Relaxed structures: I-43m Pd16S7(110) on Fm-3m Rh(110)

1 cell of Pd16S7(110) on 6 of Rh(110), with [1-11] along [1-1-4]; the film is strained by +3.8% and +3.8% in the plane and −3.8% along its normal. The learned potential PET-MAD placed the film on the substrate, for up to three pairs of terminations. DFT then relaxed up to 6 Å on each side of the interface, with the rest of the substrate held and the rest of the film rigid, and the same atoms of each slab alone.

The interface (32 Pd, 54 Rh and 14 S atoms), relaxed in r2SCAN+rVV10:
100
Lattice="2.6831 7.589 0 -8.0494 0 0 0 0 35.84" pbc="T T F"
Rh -5.361 3.792 6.548
Rh -2.678 3.792 6.548
Rh 0.005 3.792 6.548
Rh -5.361 7.587 6.548
Rh -2.678 7.587 6.548
Rh 0.005 7.587 6.548
Rh -6.706 1.897 7.751
Rh -4.023 1.897 7.751
Rh -1.34 1.897 7.751
Rh -4.023 5.692 7.751
Rh -1.34 5.692 7.751
Rh 1.343 5.692 7.751
Rh -8.047 0.001 9.111
Rh -5.364 0.001 9.111
Rh -2.681 0.001 9.111
Rh -5.364 3.796 9.111
Rh -2.681 3.796 9.111
Rh 0.002 3.796 9.111
Rh -6.707 1.897 10.481
Rh -4.024 1.897 10.481
Rh -1.341 1.897 10.481
Rh -4.024 5.692 10.481
Rh -1.341 5.692 10.481
Rh 1.342 5.692 10.481
Rh -5.366 0 11.777
Rh -2.683 0 11.777
Rh 0 0 11.777
Rh -5.366 3.795 11.777
Rh -2.683 3.795 11.777
Rh 0 3.795 11.777
Rh -6.709 1.902 13.129
Rh -4.027 1.897 13.133
Rh -1.342 1.901 13.135
Rh -4.021 5.695 13.13
Rh -1.344 5.694 13.133
Rh 1.337 5.689 13.126
Rh -5.363 0.01 14.462
Rh -5.366 3.807 14.465
Rh -2.674 3.79 14.477
Rh -0.004 3.793 14.492
Rh -5.365 7.586 14.47
Rh -0.004 7.575 14.467
Rh -6.707 1.908 15.797
Rh -4.021 1.896 15.82
Rh -1.346 1.886 15.8
Rh -4.008 5.695 15.793
Rh -1.339 5.678 15.848
Rh 1.328 5.697 15.787
Rh -5.407 0.059 17.04
Rh 0.011 0.033 17.102
Rh -5.328 3.805 17.079
Rh -2.678 3.796 17.109
Rh -0.036 7.566 17.067
Rh 0 3.774 17.197
Pd -1.454 1.82 18.538
Pd -3.689 5.78 18.568
Pd 1.35 5.774 18.553
S -6.574 3.349 18.933
Pd -4.114 0.603 19.172
Pd -6.944 1.175 19.413
Pd -4.242 3.262 19.52
S -2.057 3.332 20.09
S -5.131 6.753 20.073
Pd -1.651 5.519 20.494
Pd 0.809 7.429 20.677
Pd 1.036 4.274 21.005
S -4.074 0.078 21.333
Pd -5.505 1.971 21.642
Pd -0.713 2.197 21.552
Pd -4.416 5.194 21.562
S -7.385 1.136 23.095
Pd -2.912 1.197 23.121
S -3.863 3.565 23.109
Pd -1.659 4.379 23.061
S 0.542 5.033 23.069
Pd 1.93 6.861 23.096
Pd -2.777 6.987 23.102
Pd -5.475 2.1 24.462
Pd -0.77 2.14 24.616
Pd -4.322 5.266 24.593
S -3.979 0.05 24.92
Pd 1.071 4.279 25.119
Pd -1.625 5.45 25.593
Pd 0.866 7.2 25.612
S -4.963 6.828 26.128
S -2.003 3.24 26.164
Pd -7.067 1.383 26.612
Pd -4.221 3.393 26.612
Pd -4.431 0.677 27.043
S -6.428 3.504 27.214
Pd -1.656 1.554 27.676
Pd -3.513 5.948 27.655
Pd -0.51 4.103 27.952
Pd 1.774 5.692 27.994
Pd -0.622 6.684 29.049
Pd -6.916 0.522 29.149
Pd -3.475 2.981 29.191
S -2.208 4.93 29.229
S 1.563 7.578 29.248
S -4.678 1.022 29.344

The strained slab of I-43m Pd16S7(110) alone (32 Pd and 14 S atoms), relaxed in r2SCAN+rVV10:
46
Lattice="2.6831 7.589 0 -8.0494 0 0 0 0 24" pbc="T T F"
Pd 1.782 5.945 6.625
Pd -1.549 1.377 6.781
S -6.346 3.597 6.8
Pd -3.378 6.031 6.87
Pd -4.298 0.689 7.222
Pd -6.948 1.481 7.509
Pd -4.148 3.446 7.465
S -1.923 3.331 7.814
S -4.959 7.021 8.08
Pd -1.36 5.445 8.502
Pd 0.895 7.312 8.822
Pd 1.169 4.259 8.981
S -4.011 0.039 9.311
Pd -0.722 2.285 9.486
Pd -5.236 2.09 9.631
Pd -4.338 5.364 9.553
S 0.6 5.032 11.036
S -7.394 1.213 11.08
Pd -2.885 1.233 11.085
S -3.832 3.636 11.055
Pd -1.619 4.404 11.076
Pd -2.734 7.045 11.107
Pd 1.983 6.881 11.177
Pd -5.48 2.123 12.459
Pd -0.774 2.164 12.613
Pd -4.326 5.289 12.59
S -3.983 0.073 12.918
Pd 1.067 4.303 13.116
Pd -1.629 5.473 13.591
Pd 0.862 7.223 13.609
S -4.967 6.852 14.125
S -2.008 3.263 14.162
Pd -7.072 1.406 14.609
Pd -4.226 3.417 14.609
Pd -4.435 0.7 15.04
S -6.433 3.527 15.212
Pd -1.66 1.578 15.673
Pd -3.517 5.972 15.652
Pd -0.514 4.126 15.95
Pd 1.77 5.715 15.991
Pd -0.626 6.707 17.047
Pd -6.92 0.545 17.146
S -1.124 0.013 17.246
Pd -3.479 3.004 17.188
S -2.212 4.953 17.226
S -4.682 1.045 17.341

The interface (32 Pd, 54 Rh and 14 S atoms), relaxed in r2SCAN+rVV10:
100
Lattice="2.6831 7.589 0 -8.0494 0 0 0 0 35.84" pbc="T T F"
Rh -5.361 3.792 6.618
Rh -2.678 3.792 6.618
Rh 0.005 3.792 6.618
Rh -5.361 7.587 6.618
Rh -2.678 7.587 6.618
Rh 0.005 7.587 6.618
Rh -6.706 1.897 7.821
Rh -4.023 1.897 7.821
Rh -1.34 1.897 7.821
Rh -4.023 5.692 7.821
Rh -1.34 5.692 7.821
Rh 1.343 5.692 7.821
Rh -8.047 0.001 9.181
Rh -5.364 0.001 9.181
Rh -2.681 0.001 9.181
Rh -5.364 3.796 9.181
Rh -2.681 3.796 9.181
Rh 0.002 3.796 9.181
Rh -6.707 1.897 10.552
Rh -4.024 1.897 10.552
Rh -1.341 1.897 10.552
Rh -4.024 5.692 10.552
Rh -1.341 5.692 10.552
Rh 1.342 5.692 10.552
Rh -5.366 0 11.847
Rh -2.683 0 11.847
Rh 0 0 11.847
Rh -5.366 3.795 11.847
Rh -2.683 3.795 11.847
Rh 0 3.795 11.847
Rh -6.709 1.9 13.197
Rh -4.026 1.897 13.197
Rh -1.34 1.886 13.198
Rh -4.015 5.684 13.21
Rh -1.347 5.696 13.215
Rh 1.34 5.7 13.192
Rh -5.362 3.807 14.513
Rh 0 3.807 14.517
Rh -5.36 7.568 14.536
Rh -0.011 7.583 14.547
Rh -2.684 3.795 14.562
Rh -2.677 7.577 14.57
Rh -6.711 1.878 15.828
Rh -4.042 1.885 15.839
Rh -1.317 1.881 15.837
Rh -4.009 5.681 15.891
Rh -1.361 5.719 15.923
Rh 1.329 5.714 15.866
Rh -0.002 3.834 17.079
Rh -2.681 0.061 17.238
Rh -2.675 3.66 17.217
Rh -5.378 3.792 17.158
Rh -5.363 7.538 17.167
Rh -5.372 0.121 17.373
S -5.848 2.114 18.492
S -2.375 1.844 18.611
Pd 1.366 5.663 18.61
Pd -4.043 5.468 18.674
Pd -0.079 1.985 18.82
Pd -1.307 5.388 18.792
S -2.668 7.068 19.65
Pd -0.027 7.563 20.119
Pd -3.062 3.334 20.225
Pd -4.988 7.445 20.344
S 0.22 5.143 20.652
Pd -5.744 2.17 20.797
Pd -0.395 3.039 21.271
Pd -5.634 4.896 21.255
S -1.068 0.9 21.79
S -3.467 4.812 21.899
Pd -2.998 7.051 22.28
Pd -3.256 1.373 22.368
Pd -0.356 5.956 22.742
S -5.446 1.7 23.002
Pd -2.137 3.72 23.33
Pd 2.308 6.916 23.31
Pd 1.235 3.74 23.456
Pd -2.127 0.89 24.817
Pd -6.811 0.96 24.822
Pd -4.249 2.774 24.831
S -5.327 5.197 24.841
Pd -3.072 5.908 24.796
S -0.854 6.617 24.842
S -0.68 2.755 24.863
Pd -6.755 3.584 26.3
Pd -2.153 3.781 26.394
Pd 2.255 6.912 26.393
S -5.355 1.628 26.599
Pd -0.275 5.805 26.858
Pd -2.988 7.006 27.234
Pd -3.173 1.175 27.271
S -0.987 0.906 28.011
S -3.475 4.863 27.988
Pd -0.365 3.042 28.418
Pd -5.697 4.974 28.41
Pd -5.697 2.096 28.742
S 0.129 5.222 29.071
Pd -3.037 3.025 29.156
Pd -1.252 7.14 29.248
Pd -4.747 7.461 29.155

The strained slab of I-43m Pd16S7(110) alone (32 Pd and 14 S atoms), relaxed in r2SCAN+rVV10:
46
Lattice="2.6831 7.589 0 -8.0494 0 0 0 0 24" pbc="T T F"
S -2.53 1.626 6.646
S -6.083 2.67 6.625
S -3.577 6.546 6.678
Pd -0.279 2.172 6.904
Pd -4.88 4.63 6.913
Pd -4.727 0.767 7.069
Pd 0.423 7.328 7.913
Pd -1.935 5.728 8.055
Pd -3.044 3.141 8.287
Pd -4.866 7.545 8.282
S 0.234 5.16 8.802
Pd -5.858 2.342 8.94
Pd -0.407 3.024 9.422
Pd -5.611 5.018 9.444
S -0.908 0.859 9.852
S -3.404 4.759 9.877
Pd -3.143 1.206 10.348
Pd -3.043 7.006 10.389
Pd -0.339 5.899 10.888
S -5.346 1.624 11.037
Pd -2.137 3.706 11.432
Pd 2.307 6.902 11.412
Pd 1.234 3.726 11.558
Pd -6.811 0.945 12.925
Pd -2.128 0.875 12.919
Pd -4.249 2.76 12.933
S -5.328 5.183 12.944
Pd -3.073 5.894 12.898
S -0.854 6.603 12.944
S -0.681 2.74 12.966
Pd -6.756 3.57 14.402
Pd -2.154 3.767 14.497
Pd 2.254 6.898 14.495
S -5.356 1.614 14.701
Pd -0.276 5.79 14.96
Pd -2.989 6.992 15.336
Pd -3.174 1.16 15.374
S -0.988 0.892 16.113
S -3.476 4.849 16.09
Pd -0.366 3.028 16.521
Pd -5.697 4.96 16.513
Pd -5.698 2.082 16.844
S 0.129 5.208 17.173
Pd -3.038 3.011 17.258
Pd -4.747 7.447 17.257
Pd -1.253 7.126 17.351
